Relaxed structures from a DFT study of P on O's site in Ga2O3 (C2/m)

They can include metastable forms and reference structures, such as a clean host or a free molecule. Learned potentials proposed many of the starting structures, and made any amorphous part.

A periodic cell (Ga68O101P, charge -1), relaxed in r2SCAN:
170
Lattice="-3.3555 -4.5596 -11.2827 -1.3864 -12.1589 5.6413 -10.8701 6.0794 -5.6413" pbc="T T T"
Ga -13.542 1.512 -15.308
Ga -13.527 -1.522 -15.244
O -13.046 1.504 -13.557
O -13.052 -4.554 -13.482
O -13.045 -1.533 -13.479
Ga -10.179 0.012 -12.953
Ga -10.199 -3.021 -12.941
O -9.195 -1.509 -12.658
O -9.226 -4.529 -12.613
Ga -13.435 -0.003 -12.369
Ga -13.403 -6.08 -12.34
Ga -13.421 -3.044 -12.312
O -11.511 -0.02 -11.65
O -11.519 -6.076 -11.642
O -5.401 -4.563 -11.645
O -11.526 -3.043 -11.63
O -13.576 -7.596 -10.954
O -7.466 -6.073 -10.876
O -13.579 -4.568 -10.925
O -7.452 -3.036 -10.92
O -13.584 -1.55 -10.925
Ga -11.687 -7.601 -10.259
Ga -11.67 1.432 -10.304
Ga -11.689 -10.641 -10.247
Ga -5.595 -6.092 -10.181
Ga -11.686 -4.577 -10.235
Ga -5.56 -3.046 -10.247
Ga -11.691 -1.567 -10.233
O -9.789 -7.603 -9.88
O -3.669 -6.095 -9.893
O -9.782 -4.565 -9.881
O -9.768 -1.536 -9.906
O -9.757 1.499 -9.911
Ga -8.802 -9.124 -9.591
Ga -8.796 -6.088 -9.588
Ga -8.779 -3.052 -9.607
Ga -8.772 -0.018 -9.611
O -12.036 -12.161 -9.08
O -12.027 -9.117 -9.115
O -12.038 -6.09 -9.084
O -5.918 -4.551 -9.07
O -12.041 -3.074 -9.068
O -5.916 -1.521 -9.093
O -12.039 -0.094 -9.076
O -5.969 -7.613 -9.015
O -8.317 -12.152 -7.846
O -8.321 -9.115 -7.824
O -8.31 -6.08 -7.824
O -8.304 -3.041 -7.838
O -8.302 -0.007 -7.839
Ga -11.558 -9.109 -7.351
Ga -5.445 -10.655 -7.294
Ga -5.462 -7.623 -7.271
Ga -11.556 -6.074 -7.318
Ga -5.429 -4.565 -7.297
Ga -11.556 -3.037 -7.303
Ga -5.439 -1.52 -7.315
Ga -11.575 0.003 -7.307
O -4.472 -6.108 -7.054
O -4.443 -3.038 -7.074
Ga -11.541 3.038 -7.103
O -4.444 -12.168 -7.021
O -10.573 -10.631 -7.025
O -4.456 -9.137 -7
O -10.568 -7.592 -7.022
O -10.564 -4.557 -7.015
O -10.567 -1.518 -7.007
O -10.55 1.489 -6.923
O -10.552 4.59 -6.937
Ga -2.522 -3.038 -6.761
Ga -8.668 -13.672 -6.698
Ga -8.672 -10.635 -6.679
Ga -8.67 -7.593 -6.664
Ga -8.652 -4.557 -6.674
Ga -8.656 -1.521 -6.674
Ga -8.652 1.507 -6.667
O -12.913 -9.113 -6.118
O -6.779 -13.678 -6.014
O -6.785 -10.638 -5.998
O -6.783 -7.602 -5.968
O -12.895 -6.051 -6.022
O -6.764 -4.56 -5.996
O -6.764 -1.519 -6.001
O -6.776 1.521 -5.992
O -2.782 -1.427 -5.455
O -2.783 -4.647 -5.447
O -8.835 -12.165 -5.288
O -8.844 -9.115 -5.273
O -8.816 -6.066 -5.276
O -8.813 -3.035 -5.281
O -8.807 -0.011 -5.263
O -8.835 3.034 -5.263
Ga -13.055 -7.509 -4.675
Ga -6.952 -12.158 -4.6
Ga -6.955 -9.109 -4.587
Ga -6.91 -6.064 -4.58
Ga -6.911 -3.038 -4.587
Ga -6.902 -0.017 -4.583
Ga -6.944 3.034 -4.585
O -5.041 -15.199 -4.309
O -5.045 -12.145 -4.296
O -5.044 -9.105 -4.26
O -11.143 -7.579 -4.274
O -5.005 -6.044 -4.251
O -11.147 -4.541 -4.277
O -5.026 -3.04 -4.28
O -11.15 -1.508 -4.265
O -4.997 -0.036 -4.263
O -11.176 1.521 -4.224
Ga -4.055 -13.673 -4.03
Ga -4.052 -10.627 -3.991
Ga -10.188 -9.12 -3.971
Ga -4.043 -7.578 -3.972
Ga -10.153 -6.062 -3.981
Ga -3.943 -4.51 -3.969
Ga -10.154 -3.026 -3.986
Ga -3.94 -1.571 -3.974
Ga -10.157 0.011 -3.977
O -7.325 -10.63 -3.45
O -7.303 -7.589 -3.432
O -7.295 -4.554 -3.431
P -1.727 -3.035 -3.38
O -7.287 -1.522 -3.427
O -7.284 1.512 -3.435
O -3.564 -13.663 -2.282
O -3.578 -10.632 -2.221
O -9.713 -9.124 -2.196
O -3.593 -7.611 -2.193
O -9.687 -6.078 -2.211
O -9.692 -3.035 -2.216
O -3.589 1.532 -2.205
O -3.723 -4.604 -2.127
O -3.729 -1.478 -2.131
Ga -6.857 -10.628 -1.679
Ga -6.848 -7.608 -1.662
Ga -6.816 -4.564 -1.664
Ga -6.81 -1.509 -1.658
O -5.864 -12.136 -1.441
O -5.852 -9.122 -1.382
O -11.959 -4.564 -1.39
O -5.875 -6.102 -1.333
O -5.865 -3.039 -1.322
Ga -3.954 -12.155 -1.102
Ga -10.05 -4.558 -1.063
Ga -3.939 -9.125 -1.048
Ga -10.043 -7.593 -1.044
Ga -3.961 -6.105 -1.01
Ga -3.953 -3.041 -1.004
Ga -3.954 0.027 -1.018
O -2.029 -9.106 -0.364
O -8.175 -7.613 -0.352
O -2.041 -6.079 -0.35
O -8.167 -4.561 -0.372
O -2.07 -3.045 -0.212
O -4.095 -10.606 0.339
O -10.212 -6.073 0.346
O -4.098 -7.601 0.365
O -4.114 -4.576 0.407
Ga -2.199 -10.589 1.033
Ga -2.191 -7.578 1.037
Ga -2.234 -4.555 1.098
O -6.42 -9.13 1.376
O -6.431 -6.089 1.395
Ga -5.422 -10.659 1.655
Ga -5.434 -7.608 1.667
O -2.558 -12.061 2.19
O -2.55 -9.083 2.198
O -2.562 -6.087 2.221
Ga -2.1 -12.165 3.96
Ga -2.084 -9.127 3.968
